Relaxed structures: Im-3m Na(110) on I4/mmm ZrH2(101)

11 cells of Na(110) on 14 of ZrH2(101), with [3-31] along [15-1]; the film is strained by +1.7% and +0.5% in the plane and −0.8% along its normal. The learned potential PET-MAD placed the film on the substrate, for up to three pairs of terminations. DFT then relaxed up to 6 Å on each side of the interface, with the rest of the substrate held and the rest of the film rigid, and the same atoms of each slab alone.

The interface (H112Na44Zr56), relaxed in r2SCAN+rVV10:
212
Lattice="7.0255 5.9639 0 -9.2592 11.9277 0 0 0 34.56" pbc="T T F"
H 0.93 1.489 6.794
H -0.552 4.47 6.794
H 2.778 4.47 6.794
H -5.364 7.452 6.794
H -2.034 7.452 6.794
H 1.295 7.452 6.794
H 4.626 7.452 6.794
H -6.847 10.434 6.794
H -3.517 10.434 6.794
H -0.187 10.434 6.794
H 3.143 10.434 6.794
H -4.999 13.416 6.794
H -1.669 13.416 6.794
H -3.151 16.398 6.794
Zr -0.703 2.496 7.659
Zr 2.627 2.496 7.659
Zr -2.186 5.478 7.659
Zr 1.145 5.478 7.659
Zr 4.474 5.478 7.659
Zr -3.668 8.46 7.659
Zr -0.338 8.46 7.659
Zr 2.992 8.46 7.659
Zr -8.48 11.442 7.659
Zr -5.15 11.442 7.659
Zr -1.82 11.442 7.659
Zr 1.51 11.442 7.659
Zr -3.302 14.424 7.659
Zr 0.028 14.424 7.659
H -2.383 3.534 8.319
H 0.947 3.534 8.319
H -3.865 6.516 8.319
H -0.535 6.516 8.319
H 2.795 6.516 8.319
H 6.125 6.516 8.319
H -5.348 9.498 8.319
H -2.018 9.498 8.319
H 1.312 9.498 8.319
H -6.83 12.48 8.319
H -3.5 12.48 8.319
H -0.17 12.48 8.319
H -4.982 15.462 8.319
H -1.652 15.462 8.319
H -0.929 2.634 9.687
H 2.401 2.634 9.687
H -2.412 5.616 9.687
H 0.918 5.616 9.687
H 4.248 5.616 9.687
H -3.894 8.598 9.687
H -0.564 8.598 9.687
H 2.766 8.598 9.687
H -8.706 11.58 9.687
H -5.376 11.58 9.687
H -2.046 11.58 9.687
H 1.284 11.58 9.687
H -3.528 14.562 9.687
H -0.198 14.562 9.687
Zr -2.602 3.672 10.445
Zr 0.728 3.672 10.445
Zr 4.058 3.672 10.445
Zr -4.084 6.654 10.445
Zr -0.754 6.654 10.445
Zr 2.576 6.654 10.445
Zr 5.906 6.654 10.445
Zr -5.567 9.636 10.445
Zr -2.237 9.636 10.445
Zr 1.093 9.636 10.445
Zr -7.049 12.618 10.445
Zr -3.719 12.618 10.445
Zr -0.389 12.618 10.445
Zr -1.871 15.599 10.445
H 0.547 1.721 11.127
H -0.936 4.703 11.127
H 2.394 4.703 11.127
H -5.748 7.685 11.127
H -2.418 7.685 11.127
H 0.912 7.685 11.127
H 4.242 7.685 11.127
H -7.23 10.667 11.127
H -3.9 10.667 11.127
H -0.57 10.667 11.127
H 2.76 10.667 11.127
H -5.383 13.649 11.127
H -2.053 13.649 11.127
H -3.535 16.631 11.127
H -2.823 3.795 12.509
H 0.507 3.803 12.509
H 3.843 3.813 12.509
H -4.296 6.784 12.506
H -0.973 6.776 12.507
H 2.354 6.779 12.509
H 5.687 6.79 12.509
H -5.768 9.784 12.509
H -2.444 9.773 12.507
H 0.878 9.761 12.507
H -7.259 12.765 12.51
H -3.921 12.768 12.51
H -0.592 12.761 12.508
H -2.076 15.75 12.51
Zr 0.311 1.866 13.192
Zr -1.174 4.835 13.194
Zr 2.157 4.842 13.194
Zr 5.495 4.853 13.19
Zr -5.964 7.843 13.189
Zr -2.644 7.829 13.187
Zr 0.676 7.819 13.191
Zr 4.003 7.819 13.195
Zr -7.446 10.827 13.191
Zr -4.113 10.828 13.19
Zr -0.792 10.818 13.187
Zr 2.528 10.805 13.189
Zr -5.606 13.803 13.19
Zr -2.265 13.81 13.19
H -1.348 2.878 13.937
H 1.992 2.884 13.933
H -2.824 5.87 13.923
H 0.499 5.861 13.934
H 3.833 5.862 13.937
H 2.349 8.846 13.93
H -4.285 8.871 13.923
H -0.97 8.859 13.919
H -9.108 11.837 13.929
H 0.885 11.848 13.917
H -5.764 11.851 13.934
H -2.434 11.857 13.927
H -3.922 14.826 13.928
H -0.585 14.838 13.931
H 0.179 1.924 15.3
H -1.325 4.888 15.297
H 2.012 4.892 15.302
H 5.377 4.924 15.296
H -6.059 7.935 15.28
H -2.766 7.904 15.279
H 0.531 7.878 15.291
H 3.853 7.867 15.301
H -7.534 10.919 15.289
H -4.199 10.923 15.284
H -0.898 10.902 15.277
H 2.392 10.871 15.285
H -5.707 13.886 15.292
H -2.348 13.905 15.285
Zr -1.513 2.931 15.989
Zr 1.852 2.935 15.983
Zr 0.33 5.923 15.984
Zr 3.678 5.909 15.988
Zr -2.98 5.954 15.968
Zr 2.185 8.918 15.977
Zr -4.395 8.979 15.972
Zr -1.112 8.955 15.963
Zr -9.228 11.901 15.976
Zr -5.855 11.949 15.988
Zr -2.529 11.966 15.98
Zr 0.759 11.953 15.963
Zr -4.025 14.906 15.976
Zr -0.675 14.945 15.986
H 0.199 3.937 16.699
H 3.565 3.929 16.731
H 2.036 6.933 16.698
H 5.393 6.91 16.711
H -4.586 7.009 16.726
H -1.29 6.977 16.701
H 3.882 9.936 16.696
H -2.715 10 16.742
H 0.574 9.978 16.708
H -6.01 9.989 16.758
H -7.524 12.891 16.751
H -4.16 12.95 16.757
H -0.846 12.984 16.753
H -2.328 15.901 16.754
Na 3.598 3.056 19.002
Na 0.104 3.785 19.001
Na 5.37 6.509 19.012
Na 1.816 6.95 19.001
Na -1.833 7.317 18.977
Na -5.511 7.675 18.964
Na 3.556 10.094 18.994
Na -0.119 10.456 18.971
Na -3.816 10.874 18.959
Na -7.429 11.534 18.98
Na -2.134 14.149 18.964
Na 1.034 1.681 21.943
Na -2.921 16.282 21.93
Na 2.757 4.965 21.983
Na -0.845 5.508 22.018
Na -4.449 5.997 21.998
Na 4.47 8.229 22.032
Na 0.872 8.734 22.017
Na -2.736 9.224 22.001
Na -6.347 9.732 21.972
Na -1.033 12.455 21.984
Na -4.639 12.995 21.952
Na 0.099 3.564 24.954
Na 5.411 6.275 24.954
Na 1.812 6.817 24.954
Na -1.788 7.359 24.954
Na -5.388 7.901 24.954
Na 3.525 10.07 24.954
Na -0.075 10.612 24.954
Na -3.674 11.154 24.954
Na -7.274 11.697 24.954
Na -1.962 14.407 24.954
Na -5.561 14.949 24.954
Na 1.042 1.67 27.887
Na 2.755 4.923 27.887
Na -0.844 5.466 27.887
Na -4.444 6.008 27.887
Na 4.468 8.176 27.887
Na 0.869 8.719 27.887
Na -2.731 9.261 27.887
Na -6.33 9.803 27.887
Na -1.018 12.514 27.887
Na -4.617 13.056 27.887
Na -2.905 16.309 27.887

The strained slab of Im-3m Na(110) alone (Na44), relaxed in r2SCAN+rVV10:
44
Lattice="7.0255 5.9639 0 -9.2592 11.9277 0 0 0 22.4" pbc="T T F"
Na 0.122 3.568 6.822
Na 5.427 6.295 6.842
Na 1.819 6.839 6.824
Na -1.781 7.375 6.838
Na -5.378 7.915 6.831
Na 3.539 10.082 6.835
Na -0.05 10.625 6.834
Na -3.661 11.167 6.83
Na -1.949 14.42 6.825
Na -5.54 14.958 6.828
Na -7.258 11.715 6.861
Na 1.048 1.685 9.72
Na 2.767 4.937 9.706
Na -0.835 5.469 9.709
Na -4.44 6.017 9.715
Na 4.474 8.191 9.724
Na 0.872 8.725 9.713
Na -2.725 9.278 9.717
Na -6.327 9.806 9.714
Na -1.008 12.525 9.708
Na -4.61 13.06 9.717
Na -2.896 16.314 9.719
Na 0.108 3.581 12.645
Na 5.421 6.292 12.645
Na 1.821 6.834 12.645
Na -1.778 7.377 12.645
Na -5.378 7.919 12.645
Na 3.534 10.088 12.645
Na -0.065 10.63 12.645
Na -3.665 11.172 12.645
Na -7.264 11.714 12.645
Na -1.952 14.425 12.645
Na -5.551 14.967 12.645
Na 1.052 1.688 15.578
Na 2.765 4.941 15.578
Na -0.835 5.483 15.578
Na -4.434 6.025 15.578
Na 4.478 8.194 15.578
Na 0.878 8.736 15.578
Na -2.721 9.278 15.578
Na -6.321 9.82 15.578
Na -1.008 12.531 15.578
Na -4.608 13.073 15.578
Na -2.895 16.326 15.578
